Relaxed structures from a DFT study of one Ni atom on free-standing graphene with a single C vacancy whose 3 rim atoms are replaced by N

They can include metastable forms and reference structures, such as a clean host or a free molecule. Learned potentials proposed many of the starting structures, and made any amorphous part.

A slab (C68N3Ni, net moment 1 μB), relaxed in r2SCAN+rVV10:
72
Lattice="14.7285 0 0 -7.3642 12.7552 0 0 0 14" pbc="T T F"
N 0.667 1.637 6.033
C 1.369 2.144 7.033
Ni -0.08 0.622 7.29
C 2.542 1.392 7.444
C 1.249 3.546 7.446
C 0.002 4.194 7.545
N -6.051 12.067 7.475
C -4.858 12.732 7.517
C 13.418 2.029 7.606
C -1.245 3.446 7.603
C 2.46 4.243 7.627
C -6.116 10.712 7.618
C 3.717 2.119 7.652
C 3.702 3.545 7.672
C 12.266 4.203 7.738
C -0.008 5.616 7.686
C 2.452 5.66 7.738
C -1.237 6.338 7.747
C 1.216 6.344 7.742
C -4.912 9.943 7.698
C 7.352 10.02 7.705
C -3.67 10.622 7.735
C -3.649 12.033 7.695
C 4.929 1.415 7.803
C 12.193 1.394 7.796
C 11.02 3.531 7.828
C 4.908 4.261 7.785
C -2.466 5.634 7.753
C 4.909 5.689 7.805
C 7.356 5.693 7.836
C 9.799 5.679 7.815
C 3.678 6.382 7.798
C 6.131 6.411 7.82
C 8.575 6.407 7.81
C 11.038 6.365 7.783
C -3.694 7.79 7.777
C -1.238 7.759 7.8
C 1.212 7.767 7.82
C 3.674 7.8 7.835
C 6.133 7.838 7.804
C 8.572 7.835 7.765
C -2.461 8.482 7.798
C -0.013 8.476 7.838
C 4.899 8.526 7.83
C 9.806 8.522 7.751
C 7.354 8.58 7.759
C -2.456 9.902 7.809
C 4.885 9.949 7.849
C 6.09 10.716 7.781
N 6.006 12.079 7.788
C -2.441 12.753 7.801
C 7.348 1.417 7.946
C 6.136 2.136 7.888
C 8.562 2.133 7.949
C 10.989 2.118 7.876
C 6.135 3.555 7.86
C 8.573 3.555 7.906
C 7.353 4.272 7.878
C 9.797 4.26 7.859
C 2.434 8.485 7.859
C -0.015 9.896 7.891
C 2.423 9.899 7.913
C -1.236 10.614 7.869
C 1.201 10.612 7.933
C 3.641 10.616 7.914
C -1.232 12.033 7.889
C 3.612 12.025 7.941
C 4.815 12.719 7.864
C -0.02 12.751 7.948
C 9.77 1.413 7.951
C 1.194 12.034 7.965
C 2.401 12.752 7.967

A slab (C68N3Ni), relaxed in r2SCAN+rVV10:
72
Lattice="14.7285 0 0 -7.3642 12.7552 0 0 0 14" pbc="T T F"
C -0.002 8.509 6.243
C 7.362 0.008 6.314
C 7.362 1.424 6.346
C -2.459 5.676 6.31
C -0.002 5.682 6.305
C 2.455 5.677 6.305
C 4.909 5.673 6.34
C 9.816 5.673 6.344
C -1.232 6.385 6.279
C 1.228 6.385 6.276
C 3.682 6.382 6.308
C 11.042 6.381 6.312
C -3.683 7.797 6.308
C -1.229 7.799 6.252
C 1.227 7.8 6.25
C 3.679 7.797 6.305
C -2.456 8.506 6.278
C 2.453 8.505 6.276
C -2.448 9.921 6.304
C -0.001 9.927 6.253
C 2.447 9.922 6.305
C -1.226 10.636 6.279
C 1.222 10.636 6.28
C -1.226 12.053 6.31
C 1.223 12.053 6.311
C 4.916 0.007 6.376
C 9.809 0.008 6.38
C 4.9 1.423 6.408
C 9.825 1.422 6.412
C 6.129 2.132 6.368
C 8.594 2.132 6.37
C 3.676 3.542 6.406
C 6.134 3.548 6.37
C 8.59 3.548 6.372
C 11.048 3.542 6.411
C 1.23 3.574 6.448
C -0.002 4.276 6.403
C 2.458 4.263 6.373
C 4.906 4.253 6.365
C 7.362 4.257 6.364
C 9.818 4.253 6.369
C 12.265 4.263 6.378
C 7.362 5.675 6.369
C 6.138 6.386 6.364
C 8.586 6.387 6.367
C 6.139 7.807 6.405
C 8.586 7.806 6.406
C -4.909 8.5 6.375
C 4.905 8.501 6.372
C -4.892 9.91 6.445
C 4.888 9.909 6.447
C -3.669 10.626 6.399
C 3.664 10.625 6.404
C -3.66 12.043 6.446
C 3.658 2.12 6.477
C 11.066 2.119 6.483
C -1.234 3.572 6.454
C 7.361 8.533 6.476
C 3.658 12.044 6.454
C 2.423 1.408 6.618
C 12.301 1.406 6.627
C 1.206 2.176 6.643
C 7.36 9.959 6.616
C -6.09 10.631 6.635
C 6.087 10.629 6.641
C -4.884 12.72 6.636
C -1.21 2.177 6.651
C 4.878 12.72 6.65
N -5.996 11.969 6.836
N 0 1.591 6.867
N 5.99 11.966 6.864
Ni 0.002 0.003 7.757

A slab (C68N3, net moment 1 μB), relaxed in r2SCAN+rVV10:
71
Lattice="14.7285 0 0 -7.3642 12.7552 0 0 0 14" pbc="T T F"
N -6.073 11.998 6.816
C 2.403 1.389 6.884
C 4.892 1.41 6.94
N -0.006 1.499 6.919
C 1.162 2.14 6.915
C 3.638 2.101 6.92
C 3.667 3.533 6.941
C -6.098 10.672 6.933
C -3.676 12.033 6.944
C -4.936 12.695 6.879
C 7.363 0 6.976
C 7.362 1.416 6.976
C 9.833 1.412 7.009
C 12.32 1.392 7.045
C -1.168 2.143 6.989
C 6.125 2.121 6.96
C 8.599 2.122 6.993
C 11.085 2.103 7.023
C 6.131 3.54 6.964
C 8.593 3.541 6.993
C 11.058 3.534 7.01
C -1.224 3.563 6.995
C 1.219 3.561 6.952
C 4.899 4.245 6.957
C 9.825 4.246 7.002
C -2.454 4.257 7.008
C -0.002 4.269 6.975
C 2.45 4.256 6.95
C 7.362 4.251 6.981
C -2.456 5.673 7.003
C -0.001 5.684 6.981
C 2.454 5.672 6.963
C 4.907 5.669 6.967
C 7.362 5.672 6.985
C 9.818 5.669 7
C -3.684 6.378 7.003
C -1.229 6.383 6.994
C 1.227 6.383 6.973
C 3.681 6.379 6.966
C 6.137 6.386 6.981
C 8.589 6.386 6.992
C -3.682 7.794 7
C -1.227 7.797 6.991
C 1.226 7.797 6.977
C 3.68 7.795 6.971
C 6.138 7.809 6.99
C 8.589 7.809 6.991
C -4.906 8.503 6.997
C -2.453 8.502 6.993
C -0.001 8.505 6.983
C 2.452 8.503 6.976
C 4.906 8.505 6.979
C 7.363 8.547 6.994
C -4.894 9.916 6.976
C -2.446 9.915 6.978
C 0 9.921 6.981
C 2.445 9.916 6.986
C 4.894 9.919 6.999
C 7.364 9.971 6.999
C -3.672 10.622 6.963
C -1.225 10.629 6.977
C 1.224 10.629 6.982
C 3.671 10.623 7.003
C -1.228 12.046 6.971
C 1.226 12.047 6.982
C 3.675 12.035 7.012
C -2.457 12.751 6.954
C 2.455 12.752 6.995
C 6.099 10.675 7.059
C 4.933 12.699 7.081
N 6.07 12.004 7.184
